Relaxed structures from a DFT study of SiCl2OCH(CH2N(CH3)2)(CH3) adsorbed on Ni/Si-terminated NiSi(010) (axes b < a < c)

They can include metastable forms and reference structures, such as a clean host or a free molecule. Learned potentials proposed many of the starting structures, and made any amorphous part.

A slab (5 C, 2 Cl, 12 H, 1 N, 60 Ni, 1 O and 61 Si atoms), relaxed in rev-vdW-DF2 with the first 48 atoms held:
142
Lattice="15.2252 0 0 -4.7476 11.3801 0 0 0 25" pbc="T T F"
Ni 6.304 1.151 6
Ni 13.917 1.151 6
Ni 0.941 2.584 6
Ni 8.554 2.584 6
Si 3.21 2.788 6
Si 10.822 2.788 6
Si -1.292 3.429 6
Si 6.32 3.429 6
Ni 2.184 4.944 6
Ni 9.797 4.944 6
Ni 4.434 6.378 6
Ni 12.046 6.378 6
Si -0.91 6.582 6
Si 6.702 6.582 6
Si 2.2 7.222 6
Si 9.813 7.222 6
Ni -1.936 8.738 6
Ni 5.677 8.738 6
Ni 0.314 10.171 6
Ni 7.926 10.171 6
Si 2.582 10.375 6
Si 10.195 10.375 6
Si -1.92 11.015 6
Si 5.693 11.015 6
Si 4.785 0.365 7.682
Si 12.397 0.365 7.682
Si 0.283 1.005 7.682
Si 7.895 1.005 7.682
Ni 2.552 1.209 7.682
Ni 10.164 1.209 7.682
Ni 4.801 2.643 7.682
Ni 12.414 2.643 7.682
Si 0.665 4.158 7.682
Si 8.277 4.158 7.682
Si 3.775 4.798 7.682
Si 11.388 4.798 7.682
Ni -1.569 5.003 7.682
Ni 6.044 5.003 7.682
Ni 0.681 6.436 7.682
Ni 8.294 6.436 7.682
Si 4.157 7.952 7.682
Si 11.77 7.952 7.682
Si -0.345 8.592 7.682
Si 7.268 8.592 7.682
Ni 1.924 8.796 7.682
Ni 9.537 8.796 7.682
Ni -3.439 10.229 7.682
Ni 4.174 10.229 7.682
Si 10.712 2.892 9.218
Si -1.179 3.307 9.22
Si -1.041 6.684 9.211
Si 2.327 7.107 9.201
Si 2.455 10.495 9.208
Si 5.815 10.907 9.215
Ni 13.98 1.044 9.42
Ni 6.22 1.207 9.386
Ni 1.002 2.506 9.381
Ni 8.464 2.633 9.363
Si 3.273 2.707 9.432
Si 6.238 3.483 9.431
Ni 2.24 4.851 9.36
Ni 9.712 4.989 9.399
Ni 4.499 6.301 9.383
Ni 11.937 6.422 9.392
Si 6.777 6.506 9.449
Si 9.716 7.274 9.43
Ni 5.728 8.649 9.369
Ni -2.026 8.786 9.405
Ni 7.983 10.094 9.391
Ni 0.209 10.234 9.407
Si 10.262 10.293 9.431
Si -2.007 11.074 9.435
Ni 0.674 6.441 10.64
Ni 1.948 8.78 10.64
Ni 10.179 1.195 10.669
Ni 12.399 2.635 10.689
Ni -1.559 4.978 10.669
Ni 4.151 10.249 10.653
Si 7.94 0.952 10.922
Si 0.594 4.196 10.917
Si 11.424 4.711 10.935
Si 4.076 7.989 10.916
Si -0.284 8.502 10.9
Si 12.305 0.368 10.965
Si 4.834 0.355 11.223
Si 0.29 1.081 11.2
Si 8.347 4.14 11.193
Si 3.739 4.891 11.184
Si 11.769 7.925 11.195
Si 7.227 8.678 11.192
Ni 9.533 8.759 11.233
Ni 2.577 1.151 11.283
Ni 4.736 2.662 11.253
Ni 6.057 4.936 11.252
Ni 8.222 6.462 11.305
Ni -3.485 10.242 11.267
Ni 13.635 1.367 12.522
Ni 12.311 6.091 12.518
Ni 5.32 9.001 12.529
Ni 0.595 9.848 12.502
Ni 6.526 0.874 12.616
Ni 8.837 2.286 12.552
Si 11.147 2.651 12.645
Ni 0.64 2.794 12.628
Si 2.853 3.105 12.637
Si -1.505 3.724 12.628
Ni 10.002 4.686 12.632
Ni 1.825 5.231 12.551
Si -0.58 6.373 12.601
Ni 4.108 6.586 12.63
Si 6.33 6.842 12.643
Si 1.98 7.572 12.631
Ni -1.731 8.422 12.559
Si 2.914 10.204 12.616
Si 9.862 10.614 12.635
Si 5.461 11.344 12.628
Si 6.611 3.114 12.68
Ni 7.605 10.345 12.704
Si -1.649 10.665 12.713
Si 10.064 6.949 12.752
H 1.308 1.035 14.258
O 10.522 9.975 14.396
H 3.818 1.673 14.612
Si 9.806 8.377 14.591
N -1.828 11.127 14.739
H 4.965 0.307 14.762
C 1.603 0.382 15.101
C 4.001 0.709 15.105
Cl 7.819 8.874 15.116
H 14.155 1.009 15.191
H -2.28 9.081 15.167
H -0.559 9.527 15.258
C -1.578 9.863 15.487
C -4.298 10.868 15.518
C 14.506 0.338 15.992
H 1.785 1.041 15.967
H 4.013 0.845 16.199
H -3.989 10.179 16.315
H 8.923 11.086 16.312
Cl 10.65 7.708 16.388
H -1.679 10.043 16.57
H 14.826 0.951 16.848

A slab (5 C, 2 Cl, 12 H, 1 N, 60 Ni, 1 O and 61 Si atoms), relaxed in rev-vdW-DF2 with the first 48 atoms held:
142
Lattice="15.2252 0 0 -4.7476 11.3801 0 0 0 25" pbc="T T F"
Ni 6.304 1.151 6
Ni 13.917 1.151 6
Ni 0.941 2.584 6
Ni 8.554 2.584 6
Si 3.21 2.788 6
Si 10.822 2.788 6
Si -1.292 3.429 6
Si 6.32 3.429 6
Ni 2.184 4.944 6
Ni 9.797 4.944 6
Ni 4.434 6.378 6
Ni 12.046 6.378 6
Si -0.91 6.582 6
Si 6.702 6.582 6
Si 2.2 7.222 6
Si 9.813 7.222 6
Ni -1.936 8.738 6
Ni 5.677 8.738 6
Ni 0.314 10.171 6
Ni 7.926 10.171 6
Si 2.582 10.375 6
Si 10.195 10.375 6
Si -1.92 11.015 6
Si 5.693 11.015 6
Si 4.785 0.365 7.682
Si 12.397 0.365 7.682
Si 0.283 1.005 7.682
Si 7.895 1.005 7.682
Ni 2.552 1.209 7.682
Ni 10.164 1.209 7.682
Ni 4.801 2.643 7.682
Ni 12.414 2.643 7.682
Si 0.665 4.158 7.682
Si 8.277 4.158 7.682
Si 3.775 4.798 7.682
Si 11.388 4.798 7.682
Ni -1.569 5.003 7.682
Ni 6.044 5.003 7.682
Ni 0.681 6.436 7.682
Ni 8.294 6.436 7.682
Si 4.157 7.952 7.682
Si 11.77 7.952 7.682
Si -0.345 8.592 7.682
Si 7.268 8.592 7.682
Ni 1.924 8.796 7.682
Ni 9.537 8.796 7.682
Ni -3.439 10.229 7.682
Ni 4.174 10.229 7.682
Si 10.698 2.892 9.219
Si -1.177 3.317 9.211
Si -1.036 6.697 9.203
Si 2.322 7.099 9.206
Si 2.459 10.498 9.207
Si 5.816 10.902 9.219
Ni 13.972 1.058 9.373
Ni 6.221 1.203 9.383
Ni 0.991 2.502 9.39
Ni 8.451 2.63 9.396
Si 3.259 2.696 9.415
Si 6.238 3.493 9.437
Ni 2.237 4.84 9.387
Ni 9.713 4.996 9.38
Ni 4.497 6.298 9.391
Ni 11.95 6.426 9.365
Si 6.776 6.491 9.448
Si 9.725 7.277 9.436
Ni 5.752 8.638 9.413
Ni -2.021 8.795 9.379
Ni 7.986 10.094 9.393
Ni 0.217 10.223 9.371
Si 10.26 10.294 9.437
Si -2.001 11.085 9.455
Ni 0.656 6.452 10.648
Ni 1.926 8.787 10.631
Ni 10.164 1.185 10.673
Ni 12.396 2.661 10.665
Ni -1.554 4.993 10.654
Ni 4.153 10.251 10.661
Si 12.323 0.41 10.927
Si 0.584 4.191 10.923
Si 11.434 4.739 10.924
Si 4.066 8.003 10.897
Si -0.315 8.523 10.919
Si 7.901 0.914 10.972
Si 4.885 0.331 11.209
Si 0.276 1.085 11.2
Ni 4.75 2.633 11.194
Si 8.398 4.165 11.188
Si 3.736 4.798 11.192
Si 11.866 7.927 11.189
Si 7.251 8.62 11.233
Ni 2.589 1.141 11.316
Ni 6.054 4.956 11.29
Ni 8.234 6.447 11.307
Ni 9.562 8.73 11.26
Ni -3.496 10.238 11.259
Ni 13.6 1.422 12.534
Ni 8.848 2.293 12.524
Si 6.642 3.078 12.518
Ni 1.853 5.194 12.51
Ni 5.339 8.963 12.525
Ni 0.608 9.832 12.544
Si 11.177 2.606 12.637
Ni 0.655 2.792 12.633
Si -1.487 3.763 12.625
Ni 10.05 4.657 12.645
Ni 12.36 6.055 12.559
Si -0.547 6.406 12.639
Ni 4.112 6.564 12.559
Si 1.966 7.541 12.584
Ni -1.706 8.447 12.639
Si 2.932 10.166 12.637
Ni 7.64 10.358 12.608
Si 5.501 11.31 12.621
Ni 6.515 0.844 12.739
Si 10.158 6.897 12.658
Si 9.86 10.648 12.659
Si -1.622 10.687 12.685
Si 2.932 3.013 12.761
Si 6.347 6.786 12.768
H 4.083 5.716 14.237
H 8.511 5.346 14.523
H 8.53 7.722 14.675
H 7.006 4.413 14.817
N 6.775 6.53 14.796
Si 3.951 2.876 14.888
H 7.021 8.636 14.986
Cl 5.373 1.322 15.144
C 7.573 5.307 15.094
C 7.577 7.718 15.222
C 4.391 5.566 15.309
O 4.798 4.2 15.45
H 5.093 7.55 15.524
C 5.519 6.541 15.631
H 2.323 5.278 15.879
H 2.897 6.95 16.039
H 7.795 5.274 16.173
C 3.182 5.896 16.173
Cl 2.485 2.38 16.288
H 7.773 7.658 16.304
H 5.836 6.403 16.681
H 3.4 5.708 17.235

A slab (5 C, 2 Cl, 12 H, 1 N, 60 Ni, 1 O and 61 Si atoms), relaxed in rev-vdW-DF2 with the first 48 atoms held:
142
Lattice="15.2252 0 0 -4.7476 11.3801 0 0 0 25" pbc="T T F"
Ni 6.304 1.151 6
Ni 13.917 1.151 6
Ni 0.941 2.584 6
Ni 8.554 2.584 6
Si 3.21 2.788 6
Si 10.822 2.788 6
Si -1.292 3.429 6
Si 6.32 3.429 6
Ni 2.184 4.944 6
Ni 9.797 4.944 6
Ni 4.434 6.378 6
Ni 12.046 6.378 6
Si -0.91 6.582 6
Si 6.702 6.582 6
Si 2.2 7.222 6
Si 9.813 7.222 6
Ni -1.936 8.738 6
Ni 5.677 8.738 6
Ni 0.314 10.171 6
Ni 7.926 10.171 6
Si 2.582 10.375 6
Si 10.195 10.375 6
Si -1.92 11.015 6
Si 5.693 11.015 6
Si 4.785 0.365 7.682
Si 12.397 0.365 7.682
Si 0.283 1.005 7.682
Si 7.895 1.005 7.682
Ni 2.552 1.209 7.682
Ni 10.164 1.209 7.682
Ni 4.801 2.643 7.682
Ni 12.414 2.643 7.682
Si 0.665 4.158 7.682
Si 8.277 4.158 7.682
Si 3.775 4.798 7.682
Si 11.388 4.798 7.682
Ni -1.569 5.003 7.682
Ni 6.044 5.003 7.682
Ni 0.681 6.436 7.682
Ni 8.294 6.436 7.682
Si 4.157 7.952 7.682
Si 11.77 7.952 7.682
Si -0.345 8.592 7.682
Si 7.268 8.592 7.682
Ni 1.924 8.796 7.682
Ni 9.537 8.796 7.682
Ni -3.439 10.229 7.682
Ni 4.174 10.229 7.682
Si 3.083 2.9 9.207
Si 6.445 3.307 9.2
Si 6.562 6.71 9.19
Si 9.947 7.103 9.203
Si 10.07 10.493 9.204
Si -1.797 10.879 9.214
Ni 6.363 1.05 9.37
Ni 13.83 1.207 9.391
Ni 8.614 2.5 9.394
Ni 0.841 2.631 9.375
Si 10.882 2.704 9.422
Ni 9.855 4.847 9.376
Ni 2.091 4.993 9.398
Ni 12.11 6.293 9.39
Ni 4.328 6.43 9.373
Si 2.107 7.274 9.433
Ni -1.867 8.611 9.432
Ni 5.586 8.806 9.38
Ni 0.376 10.084 9.395
Ni 7.829 10.225 9.368
Si 2.652 10.29 9.44
Si -1.38 3.499 9.455
Si -0.838 6.476 9.451
Si 5.608 11.095 9.458
Ni 2.564 1.185 10.644
Ni 4.787 2.656 10.642
Ni 6.056 4.991 10.622
Ni 8.259 6.466 10.607
Ni 9.547 8.778 10.635
Ni -3.467 10.219 10.644
Si 4.713 0.408 10.915
Si 0.328 0.916 10.923
Si 8.197 4.205 10.905
Si 3.825 4.722 10.917
Si 7.303 8.534 10.917
Si 11.672 7.935 10.973
Si 12.475 0.332 11.203
Si 7.883 1.089 11.202
Ni 12.36 2.65 11.222
Si 0.745 4.121 11.204
Si 11.347 4.878 11.205
Si 4.272 7.942 11.2
Si -0.36 8.621 11.237
Ni 10.203 1.148 11.327
Ni -1.548 4.937 11.329
Ni 0.616 6.426 11.3
Ni 1.95 8.726 11.256
Ni 4.12 10.249 11.271
Ni 5.974 1.433 12.531
Ni 1.245 2.249 12.544
Ni 9.404 5.245 12.504
Ni 4.769 6.04 12.54
Ni -2.284 8.999 12.516
Ni 14.155 0.821 12.636
Si 3.576 2.582 12.627
Ni 8.253 2.811 12.618
Si -0.99 3.053 12.633
Si 6.114 3.775 12.607
Ni 2.428 4.62 12.627
Si 7.084 6.389 12.618
Si 2.56 6.846 12.591
Si 9.55 7.573 12.605
Ni 5.93 8.436 12.65
Ni 8.233 9.835 12.556
Si 10.564 10.164 12.636
Ni 0.017 10.371 12.605
Si -2.123 11.336 12.612
Si 10.523 3.082 12.705
Ni 11.684 6.556 12.745
Si 2.238 10.652 12.653
Si 6.005 10.681 12.709
Si -1.275 6.835 12.757
H 1.133 7.719 14.434
H 0.72 5.351 14.675
O 11.802 5.425 14.748
H -0.191 8.883 14.747
Si 11.196 3.839 14.802
N -0.774 6.839 14.784
H -0.918 4.73 15.029
C 0.234 7.91 15.035
H -2.471 8.052 15.004
C -0.209 5.54 15.233
C -1.992 7.235 15.573
H 10.527 7.537 15.794
Cl 12.625 2.77 15.92
C 12.2 6.173 15.929
Cl 9.511 3.788 16.041
H 0.499 7.915 16.104
H 0.011 5.58 16.312
C 11.005 6.893 16.548
H -1.638 7.651 16.532
H 12.632 5.453 16.646
H 10.263 6.179 16.92
H 11.333 7.523 17.388

A slab (5 C, 2 Cl, 12 H, 1 N, 60 Ni, 1 O and 61 Si atoms), relaxed in rev-vdW-DF2 with the first 48 atoms held:
142
Lattice="15.2252 0 0 -4.7476 11.3801 0 0 0 25" pbc="T T F"
Ni 6.304 1.151 6
Ni 13.917 1.151 6
Ni 0.941 2.584 6
Ni 8.554 2.584 6
Si 3.21 2.788 6
Si 10.822 2.788 6
Si -1.292 3.429 6
Si 6.32 3.429 6
Ni 2.184 4.944 6
Ni 9.797 4.944 6
Ni 4.434 6.378 6
Ni 12.046 6.378 6
Si -0.91 6.582 6
Si 6.702 6.582 6
Si 2.2 7.222 6
Si 9.813 7.222 6
Ni -1.936 8.738 6
Ni 5.677 8.738 6
Ni 0.314 10.171 6
Ni 7.926 10.171 6
Si 2.582 10.375 6
Si 10.195 10.375 6
Si -1.92 11.015 6
Si 5.693 11.015 6
Si 4.785 0.365 7.682
Si 12.397 0.365 7.682
Si 0.283 1.005 7.682
Si 7.895 1.005 7.682
Ni 2.552 1.209 7.682
Ni 10.164 1.209 7.682
Ni 4.801 2.643 7.682
Ni 12.414 2.643 7.682
Si 0.665 4.158 7.682
Si 8.277 4.158 7.682
Si 3.775 4.798 7.682
Si 11.388 4.798 7.682
Ni -1.569 5.003 7.682
Ni 6.044 5.003 7.682
Ni 0.681 6.436 7.682
Ni 8.294 6.436 7.682
Si 4.157 7.952 7.682
Si 11.77 7.952 7.682
Si -0.345 8.592 7.682
Si 7.268 8.592 7.682
Ni 1.924 8.796 7.682
Ni 9.537 8.796 7.682
Ni -3.439 10.229 7.682
Ni 4.174 10.229 7.682
Si 10.693 2.889 9.207
Si -1.155 3.317 9.203
Si -1.03 6.69 9.211
Si 2.312 7.101 9.205
Si 2.447 10.494 9.2
Si 5.819 10.917 9.223
Ni 13.979 1.055 9.364
Ni 6.212 1.21 9.411
Ni 1.003 2.501 9.392
Ni 8.45 2.636 9.38
Si 3.282 2.696 9.45
Ni 2.232 4.844 9.36
Ni 9.708 4.985 9.401
Ni 4.494 6.289 9.402
Ni 11.951 6.422 9.374
Si 6.773 6.489 9.449
Si 9.724 7.269 9.437
Ni 5.756 8.64 9.406
Ni -2.02 8.784 9.38
Ni 7.986 10.096 9.384
Ni 0.205 10.222 9.373
Si 10.261 10.287 9.44
Si -2.017 11.068 9.44
Si 6.22 3.496 9.455
Ni 12.415 2.651 10.615
Ni 1.918 8.784 10.644
Ni 4.156 10.248 10.621
Ni 10.176 1.209 10.706
Ni -1.546 4.981 10.657
Ni 0.658 6.449 10.668
Si 12.34 0.402 10.923
Si 7.945 0.931 10.922
Si 0.601 4.191 10.931
Si 11.445 4.719 10.921
Si 4.057 8.003 10.878
Si -0.322 8.523 10.934
Si 4.851 0.334 11.206
Si 0.233 1.064 11.204
Si 8.333 4.107 11.219
Si 3.722 4.828 11.178
Si 11.867 7.928 11.197
Si 7.258 8.626 11.224
Ni 2.552 1.134 11.275
Ni 4.716 2.641 11.321
Ni 6.043 4.943 11.32
Ni 8.231 6.424 11.301
Ni 9.559 8.721 11.266
Ni -3.51 10.231 11.271
Ni 4.1 6.569 12.548
Ni 5.322 8.987 12.484
Ni 0.598 9.862 12.543
Ni 6.549 0.863 12.628
Ni 13.549 1.432 12.568
Si 11.235 2.589 12.597
Ni 0.622 2.774 12.627
Si -1.488 3.776 12.642
Ni 10.034 4.606 12.62
Ni 1.853 5.208 12.551
Ni 12.359 6.039 12.555
Si -0.552 6.414 12.649
Si 10.153 6.851 12.619
Si 1.98 7.551 12.621
Si 2.918 10.143 12.58
Ni 7.631 10.356 12.618
Si 5.5 11.312 12.624
Ni 8.914 2.187 12.679
Si 2.839 3.038 12.703
Si 6.567 3.128 12.681
Si 6.337 6.817 12.726
Ni -1.714 8.448 12.653
Si 9.847 10.639 12.695
Si -1.634 10.69 12.694
O 6.912 3.57 14.523
H 4.808 5.543 14.529
Si 8.315 2.427 14.752
H 8.4 5.549 14.816
N 6.583 6.653 14.832
H 8.571 7.31 15.017
H 6.736 8.765 15.02
H 4.225 3.249 15.1
H 5.071 8.131 15.11
C 5.619 5.588 15.285
C 7.972 6.432 15.296
C 6.112 7.949 15.408
C 6.118 4.183 15.606
Cl 7.458 0.869 15.889
C 4.918 3.314 15.954
H 5.239 2.303 16.228
Cl 9.424 3.426 16.242
H 5.154 5.938 16.223
H 7.997 6.312 16.392
H 6.824 4.219 16.451
H 6.192 7.902 16.507
H 4.371 3.751 16.802

A slab (60 Ni and 60 Si atoms), relaxed in rev-vdW-DF2 with the first 48 atoms held:
120
Lattice="15.2252 0 0 -4.7476 11.3801 0 0 0 20" pbc="T T F"
Ni 6.304 1.151 6
Ni 13.917 1.151 6
Ni 0.941 2.584 6
Ni 8.554 2.584 6
Si 3.21 2.788 6
Si 10.822 2.788 6
Si -1.292 3.429 6
Si 6.32 3.429 6
Ni 2.184 4.944 6
Ni 9.797 4.944 6
Ni 4.434 6.378 6
Ni 12.046 6.378 6
Si -0.91 6.582 6
Si 6.702 6.582 6
Si 2.2 7.222 6
Si 9.813 7.222 6
Ni -1.936 8.738 6
Ni 5.677 8.738 6
Ni 0.314 10.171 6
Ni 7.926 10.171 6
Si 2.582 10.375 6
Si 10.195 10.375 6
Si -1.92 11.015 6
Si 5.693 11.015 6
Si 4.785 0.365 7.682
Si 12.397 0.365 7.682
Si 0.283 1.005 7.682
Si 7.895 1.005 7.682
Ni 2.552 1.209 7.682
Ni 10.164 1.209 7.682
Ni 4.801 2.643 7.682
Ni 12.414 2.643 7.682
Si 0.665 4.158 7.682
Si 8.277 4.158 7.682
Si 3.775 4.798 7.682
Si 11.388 4.798 7.682
Ni -1.569 5.003 7.682
Ni 6.044 5.003 7.682
Ni 0.681 6.436 7.682
Ni 8.294 6.436 7.682
Si 4.157 7.952 7.682
Si 11.77 7.952 7.682
Si -0.345 8.592 7.682
Si 7.268 8.592 7.682
Ni 1.924 8.796 7.682
Ni 9.537 8.796 7.682
Ni -3.439 10.229 7.682
Ni 4.174 10.229 7.682
Si 2.202 7.209 9.35
Si 2.571 10.376 9.35
Si 5.694 11.003 9.35
Ni 6.297 1.142 9.358
Ni 13.91 1.142 9.36
Ni 0.934 2.578 9.36
Ni 8.547 2.578 9.359
Si 3.199 2.788 9.351
Si 10.812 2.788 9.351
Si -1.292 3.416 9.351
Si 6.321 3.417 9.35
Ni 2.178 4.935 9.36
Ni 9.791 4.934 9.361
Ni 4.427 6.371 9.361
Ni 12.039 6.372 9.361
Si -0.922 6.581 9.351
Si 6.691 6.58 9.351
Si 9.813 7.209 9.35
Ni -1.943 8.729 9.361
Ni 5.67 8.728 9.36
Ni 0.307 10.166 9.36
Ni 7.919 10.165 9.359
Si 10.184 10.375 9.351
Si -1.92 11.003 9.351
Si 4.782 0.377 11.044
Si 12.392 0.375 11.043
Si 0.293 1.004 11.045
Si 7.905 1.004 11.043
Ni 2.563 1.191 11.027
Ni 10.174 1.19 11.024
Ni 4.781 2.652 11.026
Ni 12.395 2.651 11.027
Si 0.662 4.169 11.045
Si 8.272 4.168 11.044
Si 3.784 4.796 11.045
Si 11.399 4.796 11.045
Ni -1.557 4.982 11.028
Ni 6.054 4.984 11.028
Ni 0.664 6.445 11.025
Ni 8.274 6.445 11.026
Si 4.152 7.964 11.043
Si 11.764 7.963 11.044
Si -0.332 8.59 11.043
Si 7.278 8.591 11.043
Ni 1.936 8.778 11.024
Ni 9.547 8.777 11.025
Ni -3.459 10.239 11.029
Ni 4.155 10.24 11.024
Ni 6.283 1.125 12.582
Ni 13.894 1.125 12.58
Ni 0.919 2.562 12.579
Ni 8.529 2.561 12.577
Ni 2.162 4.919 12.584
Ni 9.774 4.917 12.579
Ni 4.408 6.357 12.575
Ni 12.024 6.356 12.578
Ni -1.956 8.712 12.576
Ni 5.654 8.715 12.578
Ni 0.294 10.149 12.577
Ni 7.9 10.148 12.578
Si 3.168 2.854 12.672
Si 10.779 2.853 12.67
Si -1.22 3.39 12.673
Si 6.39 3.39 12.675
Si -0.953 6.649 12.667
Si 6.656 6.651 12.667
Si 2.269 7.186 12.673
Si 9.883 7.183 12.672
Si 2.542 10.441 12.671
Si 10.148 10.44 12.669
Si -1.846 10.977 12.671
Si 5.761 10.981 12.675
